Relaxed structures from a DFT study of SiF3 adsorbed on Ru(0001)

They can include metastable forms and reference structures, such as a clean host or a free molecule. Learned potentials proposed many of the starting structures, and made any amorphous part.

A slab (F3Ru64Si), relaxed in rev-vdW-DF2 with the first 32 atoms held:
68
Lattice="10.8425 0 0 -5.4212 9.3898 0 0 0 22.5" pbc="T T F"
Ru 0 1.565 6
Ru 2.711 1.565 6
Ru 5.421 1.565 6
Ru 8.132 1.565 6
Ru -1.355 3.912 6
Ru 1.355 3.912 6
Ru 4.066 3.912 6
Ru 6.777 3.912 6
Ru -2.711 6.26 6
Ru 0 6.26 6
Ru 2.711 6.26 6
Ru 5.421 6.26 6
Ru -4.066 8.607 6
Ru -1.355 8.607 6
Ru 1.355 8.607 6
Ru 4.066 8.607 6
Ru 1.355 0.783 8.138
Ru 4.066 0.783 8.138
Ru 6.777 0.783 8.138
Ru 9.487 0.783 8.138
Ru 0 3.13 8.138
Ru 2.711 3.13 8.138
Ru 5.421 3.13 8.138
Ru 8.132 3.13 8.138
Ru -1.355 5.477 8.138
Ru 1.355 5.477 8.138
Ru 4.066 5.477 8.138
Ru 6.777 5.477 8.138
Ru -2.711 7.825 8.138
Ru 0 7.825 8.138
Ru 2.711 7.825 8.138
Ru 5.421 7.825 8.138
Ru -1.35 8.591 10.239
Ru 0.007 1.56 10.27
Ru 2.716 1.561 10.266
Ru 5.43 1.562 10.265
Ru 8.138 1.561 10.27
Ru -1.349 3.905 10.278
Ru 1.36 3.917 10.275
Ru 4.072 3.909 10.282
Ru 6.785 3.915 10.274
Ru -2.707 6.255 10.274
Ru 0.012 6.253 10.276
Ru 2.72 6.254 10.268
Ru 5.426 6.255 10.268
Ru -4.055 8.607 10.268
Ru 1.358 8.608 10.269
Ru 4.072 8.605 10.269
Ru 1.345 0.767 12.331
Ru 6.792 0.767 12.331
Ru 9.49 0.784 12.331
Ru -0.007 3.13 12.327
Ru 2.68 3.141 12.348
Ru 5.458 3.143 12.348
Ru 8.145 3.13 12.328
Ru -1.352 5.474 12.333
Ru 1.354 5.493 12.332
Ru 4.07 5.499 12.329
Ru 6.785 5.492 12.332
Ru -2.707 7.826 12.329
Ru 0.002 7.828 12.327
Ru 2.714 7.825 12.33
Ru 5.422 7.824 12.33
Ru 4.071 0.778 12.364
Si 4.061 1.695 14.54
F 2.81 2.734 14.828
F 5.321 2.717 14.843
F 4.046 0.742 15.823

A slab (F3Ru64Si), relaxed in rev-vdW-DF2 with the first 32 atoms held:
68
Lattice="10.8425 0 0 -5.4212 9.3898 0 0 0 22.5" pbc="T T F"
Ru 0 1.565 6
Ru 2.711 1.565 6
Ru 5.421 1.565 6
Ru 8.132 1.565 6
Ru -1.355 3.912 6
Ru 1.355 3.912 6
Ru 4.066 3.912 6
Ru 6.777 3.912 6
Ru -2.711 6.26 6
Ru 0 6.26 6
Ru 2.711 6.26 6
Ru 5.421 6.26 6
Ru -4.066 8.607 6
Ru -1.355 8.607 6
Ru 1.355 8.607 6
Ru 4.066 8.607 6
Ru 1.355 0.783 8.138
Ru 4.066 0.783 8.138
Ru 6.777 0.783 8.138
Ru 9.487 0.783 8.138
Ru 0 3.13 8.138
Ru 2.711 3.13 8.138
Ru 5.421 3.13 8.138
Ru 8.132 3.13 8.138
Ru -1.355 5.477 8.138
Ru 1.355 5.477 8.138
Ru 4.066 5.477 8.138
Ru 6.777 5.477 8.138
Ru -2.711 7.825 8.138
Ru 0 7.825 8.138
Ru 2.711 7.825 8.138
Ru 5.421 7.825 8.138
Ru 2.716 6.245 10.243
Ru 0.007 1.564 10.273
Ru 2.719 1.559 10.277
Ru 5.426 1.568 10.279
Ru 8.139 1.561 10.274
Ru -1.352 3.908 10.271
Ru 1.359 3.907 10.274
Ru 4.076 3.906 10.277
Ru 6.783 3.909 10.268
Ru -2.705 6.257 10.269
Ru 0.01 6.258 10.268
Ru 5.425 6.258 10.268
Ru -4.058 8.603 10.273
Ru -1.349 8.602 10.273
Ru 1.36 8.603 10.267
Ru 4.077 8.607 10.254
Ru 1.357 0.78 12.333
Ru 4.056 0.783 12.33
Ru 9.517 0.793 12.328
Ru 0 3.13 12.333
Ru 2.714 3.128 12.333
Ru 5.417 3.148 12.333
Ru 8.141 3.143 12.329
Ru -1.355 5.478 12.329
Ru 1.359 5.471 12.329
Ru 4.068 5.479 12.329
Ru 6.777 5.476 12.332
Ru -2.708 7.824 12.332
Ru -0.021 7.808 12.332
Ru 5.426 7.824 12.332
Ru 6.766 0.792 12.353
Ru 2.715 7.824 12.358
Si 2.377 8.442 14.617
F 6.954 0.484 14.738
F 1.489 7.466 15.534
F 3.675 8.758 15.512

A slab (F3Ru64Si), relaxed in rev-vdW-DF2 with the first 32 atoms held:
68
Lattice="10.8425 0 0 -5.4212 9.3898 0 0 0 22.5" pbc="T T F"
Ru 0 1.565 6
Ru 2.711 1.565 6
Ru 5.421 1.565 6
Ru 8.132 1.565 6
Ru -1.355 3.912 6
Ru 1.355 3.912 6
Ru 4.066 3.912 6
Ru 6.777 3.912 6
Ru -2.711 6.26 6
Ru 0 6.26 6
Ru 2.711 6.26 6
Ru 5.421 6.26 6
Ru -4.066 8.607 6
Ru -1.355 8.607 6
Ru 1.355 8.607 6
Ru 4.066 8.607 6
Ru 1.355 0.783 8.138
Ru 4.066 0.783 8.138
Ru 6.777 0.783 8.138
Ru 9.487 0.783 8.138
Ru 0 3.13 8.138
Ru 2.711 3.13 8.138
Ru 5.421 3.13 8.138
Ru 8.132 3.13 8.138
Ru -1.355 5.477 8.138
Ru 1.355 5.477 8.138
Ru 4.066 5.477 8.138
Ru 6.777 5.477 8.138
Ru -2.711 7.825 8.138
Ru 0 7.825 8.138
Ru 2.711 7.825 8.138
Ru 5.421 7.825 8.138
Ru 1.371 3.915 10.243
Ru 0.006 1.555 10.253
Ru 2.714 1.563 10.267
Ru 5.428 1.561 10.268
Ru 8.139 1.561 10.273
Ru -1.349 3.91 10.267
Ru 4.077 3.907 10.277
Ru 6.777 3.907 10.279
Ru -2.703 6.257 10.273
Ru 0.007 6.252 10.268
Ru 2.717 6.259 10.274
Ru 5.431 6.255 10.277
Ru -4.058 8.603 10.274
Ru -1.35 8.605 10.269
Ru 1.361 8.607 10.271
Ru 4.07 8.602 10.273
Ru 1.357 0.78 12.331
Ru 4.067 0.783 12.332
Ru 6.77 0.769 12.329
Ru 9.494 0.752 12.327
Ru 2.71 3.128 12.329
Ru 5.404 3.125 12.333
Ru -1.353 5.505 12.333
Ru 1.364 5.478 12.329
Ru 4.07 5.475 12.333
Ru 6.771 5.486 12.33
Ru -2.708 7.824 12.333
Ru -0.001 7.825 12.329
Ru 2.711 7.826 12.333
Ru 5.425 7.825 12.333
Ru 0.003 3.128 12.357
Ru 8.118 3.133 12.354
Si -0.696 3.184 14.616
F 8.486 3.115 14.743
F -0.368 4.51 15.466
F -0.243 1.976 15.572

A slab (F3Ru64Si), relaxed in rev-vdW-DF2 with the first 32 atoms held:
68
Lattice="10.8425 0 0 -5.4212 9.3898 0 0 0 22.5" pbc="T T F"
Ru 0 1.565 6
Ru 2.711 1.565 6
Ru 5.421 1.565 6
Ru 8.132 1.565 6
Ru -1.355 3.912 6
Ru 1.355 3.912 6
Ru 4.066 3.912 6
Ru 6.777 3.912 6
Ru -2.711 6.26 6
Ru 0 6.26 6
Ru 2.711 6.26 6
Ru 5.421 6.26 6
Ru -4.066 8.607 6
Ru -1.355 8.607 6
Ru 1.355 8.607 6
Ru 4.066 8.607 6
Ru 1.355 0.783 8.138
Ru 4.066 0.783 8.138
Ru 6.777 0.783 8.138
Ru 9.487 0.783 8.138
Ru 0 3.13 8.138
Ru 2.711 3.13 8.138
Ru 5.421 3.13 8.138
Ru 8.132 3.13 8.138
Ru -1.355 5.477 8.138
Ru 1.355 5.477 8.138
Ru 4.066 5.477 8.138
Ru 6.777 5.477 8.138
Ru -2.711 7.825 8.138
Ru 0 7.825 8.138
Ru 2.711 7.825 8.138
Ru 5.421 7.825 8.138
Ru 5.427 6.244 10.243
Ru 0.007 1.561 10.273
Ru 2.717 1.564 10.273
Ru 5.43 1.559 10.277
Ru 8.137 1.567 10.279
Ru -1.349 3.909 10.268
Ru 1.358 3.908 10.271
Ru 4.07 3.907 10.274
Ru 6.787 3.905 10.277
Ru -2.707 6.258 10.267
Ru 0.005 6.256 10.269
Ru 2.72 6.258 10.268
Ru -4.055 8.607 10.253
Ru -1.348 8.603 10.274
Ru 1.361 8.602 10.273
Ru 4.071 8.603 10.267
Ru 1.385 0.792 12.327
Ru 4.068 0.779 12.333
Ru 6.767 0.783 12.33
Ru 0.009 3.142 12.329
Ru 2.71 3.129 12.333
Ru 5.425 3.128 12.333
Ru 8.127 3.147 12.333
Ru -1.355 5.476 12.332
Ru 1.355 5.478 12.329
Ru 4.07 5.47 12.329
Ru 6.778 5.479 12.329
Ru -2.707 7.824 12.331
Ru 0.002 7.824 12.333
Ru 2.689 7.809 12.333
Ru 9.477 0.793 12.354
Ru 5.425 7.823 12.357
Si 5.045 8.41 14.617
F 9.675 0.482 14.742
F 4.087 7.453 15.485
F -4.517 8.65 15.556

A slab (F3Ru64Si), relaxed in rev-vdW-DF2 with the first 32 atoms held:
68
Lattice="10.8425 0 0 -5.4212 9.3898 0 0 0 22.5" pbc="T T F"
Ru 0 1.565 6
Ru 2.711 1.565 6
Ru 5.421 1.565 6
Ru 8.132 1.565 6
Ru -1.355 3.912 6
Ru 1.355 3.912 6
Ru 4.066 3.912 6
Ru 6.777 3.912 6
Ru -2.711 6.26 6
Ru 0 6.26 6
Ru 2.711 6.26 6
Ru 5.421 6.26 6
Ru -4.066 8.607 6
Ru -1.355 8.607 6
Ru 1.355 8.607 6
Ru 4.066 8.607 6
Ru 1.355 0.783 8.138
Ru 4.066 0.783 8.138
Ru 6.777 0.783 8.138
Ru 9.487 0.783 8.138
Ru 0 3.13 8.138
Ru 2.711 3.13 8.138
Ru 5.421 3.13 8.138
Ru 8.132 3.13 8.138
Ru -1.355 5.477 8.138
Ru 1.355 5.477 8.138
Ru 4.066 5.477 8.138
Ru 6.777 5.477 8.138
Ru -2.711 7.825 8.138
Ru 0 7.825 8.138
Ru 2.711 7.825 8.138
Ru 5.421 7.825 8.138
Ru 8.145 1.566 10.246
Ru 1.361 8.596 10.246
Ru 0.01 1.56 10.275
Ru 2.714 1.561 10.278
Ru 5.429 1.56 10.277
Ru -1.349 3.912 10.273
Ru 1.367 3.906 10.277
Ru 4.071 3.912 10.278
Ru 6.785 3.907 10.27
Ru -2.707 6.258 10.271
Ru 0.004 6.255 10.273
Ru 2.72 6.254 10.275
Ru 5.427 6.256 10.267
Ru -4.06 8.604 10.267
Ru -1.347 8.603 10.27
Ru 4.07 8.605 10.266
Ru 1.343 0.78 12.331
Ru 9.485 0.781 12.329
Ru 0.003 3.127 12.332
Ru 2.696 3.138 12.331
Ru 8.156 3.133 12.325
Ru -1.356 5.477 12.332
Ru 1.359 5.476 12.332
Ru 4.062 5.49 12.331
Ru 6.782 5.488 12.326
Ru -2.717 7.815 12.326
Ru 0.009 7.802 12.325
Ru 2.71 7.828 12.328
Ru 5.421 7.825 12.331
Ru 4.036 0.767 12.351
Ru 6.785 0.778 12.363
Ru 5.419 3.163 12.352
Si 5.99 1.238 14.536
F 4.468 0.666 14.828
F 5.724 2.842 14.827
F 6.811 0.765 15.824
